Relaxed structures from a DFT study of gaseous MoCl4(OEt); name: tetrachloro(ethoxo)molybdenum

They can include metastable forms and fragments. An ion may have rearranged or come apart. Learned potentials proposed many of the starting structures.

The neutral form of MoCl4(OEt) (2 C, 4 Cl, 5 H, 1 Mo and 1 O atoms, doublet), relaxed in ωB97X-D3(BJ):
13
pbc="F F F"
Mo 0.736 1.224 1.065
Cl -0.798 2.793 1.739
Cl 2.291 2.841 1.013
Cl 2.415 -0.322 0.673
Cl 0.24 0.05 2.914
C -1.01 -1.406 -0.586
C -0.238 -0.332 -1.318
O -0.034 0.818 -0.466
H -0.442 -1.767 0.286
H -1.987 -1.03 -0.25
H -1.177 -2.257 -1.264
H -0.77 0.051 -2.2
H 0.773 -0.664 -1.605

The cation of MoCl4(OEt) (2 C, 4 Cl, 5 H, 1 Mo and 1 O atoms, charge +1, singlet), relaxed in ωB97X-D3(BJ):
13
pbc="F F F"
Mo 0.783 1.088 1.385
Cl -1.253 1.028 2.189
Cl 1.495 3.045 0.774
Cl 2.133 -0.686 1.251
Cl 1.593 1.285 3.454
C -1.258 -1.133 -1.054
C 0.036 -0.381 -1.281
O 0.246 0.569 -0.214
H -1.224 -1.712 -0.118
H -2.12 -0.451 -1.036
H -1.396 -1.839 -1.887
H 0.039 0.219 -2.203
H 0.927 -1.032 -1.26

The anion of MoCl4(OEt) (2 C, 4 Cl, 5 H, 1 Mo and 1 O atoms, charge -1, triplet), relaxed in ωB97X-D3(BJ):
13
pbc="F F F"
Mo -0.215 1.52 1.006
Cl 1.698 2.942 1.081
Cl 0.366 0.591 3.021
Cl -2.186 0.123 0.986
Cl -1.584 3.341 0.721
C 0.443 -1.736 -0.516
C 0.006 -0.463 -1.222
O 0.442 0.684 -0.504
H 1.536 -1.748 -0.38
H -0.037 -1.8 0.472
H 0.15 -2.621 -1.106
H -1.089 -0.44 -1.336
H 0.469 -0.393 -2.222
